Relaxed structures: P63/mmc BN(0001) on Pnma YF3(010)

10 cells of BN(0001) on 2 of YF3(010), with [1-100] along [001]; the film is strained by +1.8% and +0.1% in the plane and +0.6% along its normal. The learned potential PET-MAD placed the film on the substrate, for up to three pairs of terminations. DFT then relaxed up to 6 Å on each side of the interface, with the rest of the substrate held and the rest of the film rigid, and the same atoms of each slab alone.

The strained slab of P63/mmc BN(0001) alone (60 B and 60 N atoms), relaxed in r2SCAN+rVV10:
120
Lattice="4.3396 0 0 0 12.7395 0 0 0 30.24" pbc="T T F"
N 1.896 0.379 6.756
B 3.347 0.379 6.757
B 1.177 1.653 6.758
N 4.065 1.653 6.756
N 1.895 2.927 6.756
B 3.347 2.927 6.757
B 1.177 4.201 6.757
N 4.065 4.201 6.757
N 1.895 5.475 6.757
B 3.347 5.475 6.757
B 1.177 6.749 6.757
N 4.065 6.749 6.756
N 1.896 8.023 6.757
B 3.347 8.023 6.757
B 1.177 9.297 6.756
N 4.065 9.297 6.756
N 1.896 10.571 6.757
B 3.347 10.571 6.757
B 1.177 11.845 6.757
N 4.065 11.845 6.756
B 1.895 0.386 10.107
N 3.346 0.386 10.107
N 1.177 1.66 10.107
B 4.065 1.66 10.107
B 1.896 2.934 10.107
N 3.347 2.934 10.107
N 1.176 4.208 10.107
B 4.065 4.208 10.107
B 1.895 5.482 10.107
N 3.346 5.482 10.107
N 1.177 6.756 10.107
B 4.065 6.756 10.107
B 1.895 8.03 10.107
N 3.346 8.03 10.107
N 1.176 9.304 10.107
B 4.065 9.304 10.107
B 1.895 10.578 10.107
N 3.346 10.578 10.107
N 1.176 11.852 10.107
B 4.065 11.852 10.107
N 1.889 0.39 13.493
B 3.34 0.39 13.493
B 1.171 1.664 13.493
N 4.059 1.664 13.493
N 1.889 2.938 13.493
B 3.34 2.938 13.493
B 1.171 4.212 13.493
N 4.059 4.212 13.493
N 1.889 5.485 13.493
B 3.34 5.486 13.493
B 1.171 6.76 13.493
N 4.059 6.759 13.493
N 1.889 8.033 13.493
B 3.34 8.033 13.493
B 1.171 9.307 13.493
N 4.059 9.307 13.493
N 1.889 10.581 13.493
B 3.34 10.581 13.493
B 1.171 11.855 13.493
N 4.059 11.855 13.493
B 1.89 0.391 16.749
N 3.341 0.391 16.75
N 1.171 1.665 16.75
B 4.059 1.665 16.749
B 1.89 2.939 16.749
N 3.341 2.939 16.75
N 1.171 4.213 16.75
B 4.059 4.213 16.749
B 1.89 5.487 16.749
N 3.341 5.487 16.75
N 1.171 6.761 16.75
B 4.059 6.761 16.749
B 1.89 8.035 16.749
N 3.341 8.034 16.75
N 1.171 9.308 16.75
B 4.059 9.309 16.749
B 1.89 10.582 16.749
N 3.341 10.582 16.75
N 1.171 11.856 16.75
B 4.059 11.856 16.749
N 1.884 0.377 20.137
B 3.335 0.376 20.138
B 1.166 1.65 20.138
N 4.053 1.65 20.137
N 1.884 2.924 20.137
B 3.335 2.924 20.138
B 1.166 4.198 20.138
N 4.053 4.198 20.137
N 1.884 5.472 20.137
B 3.335 5.472 20.138
B 1.166 6.745 20.138
N 4.053 6.746 20.137
N 1.884 8.02 20.137
B 3.335 8.02 20.138
B 1.166 9.293 20.138
N 4.053 9.294 20.137
N 1.884 10.568 20.137
B 3.335 10.567 20.138
B 1.166 11.841 20.138
N 4.053 11.842 20.137
B 1.906 0.386 23.482
N 3.357 0.386 23.484
N 1.187 1.66 23.484
B 4.076 1.66 23.482
B 1.906 2.934 23.482
N 3.357 2.934 23.484
N 1.187 4.208 23.484
B 4.076 4.208 23.482
B 1.906 5.482 23.482
N 3.357 5.482 23.484
N 1.187 6.756 23.484
B 4.076 6.756 23.482
B 1.906 8.03 23.482
N 3.357 8.03 23.484
N 1.187 9.304 23.484
B 4.076 9.304 23.482
B 1.906 10.578 23.482
N 3.357 10.578 23.484
N 1.187 11.852 23.484
B 4.076 11.852 23.482
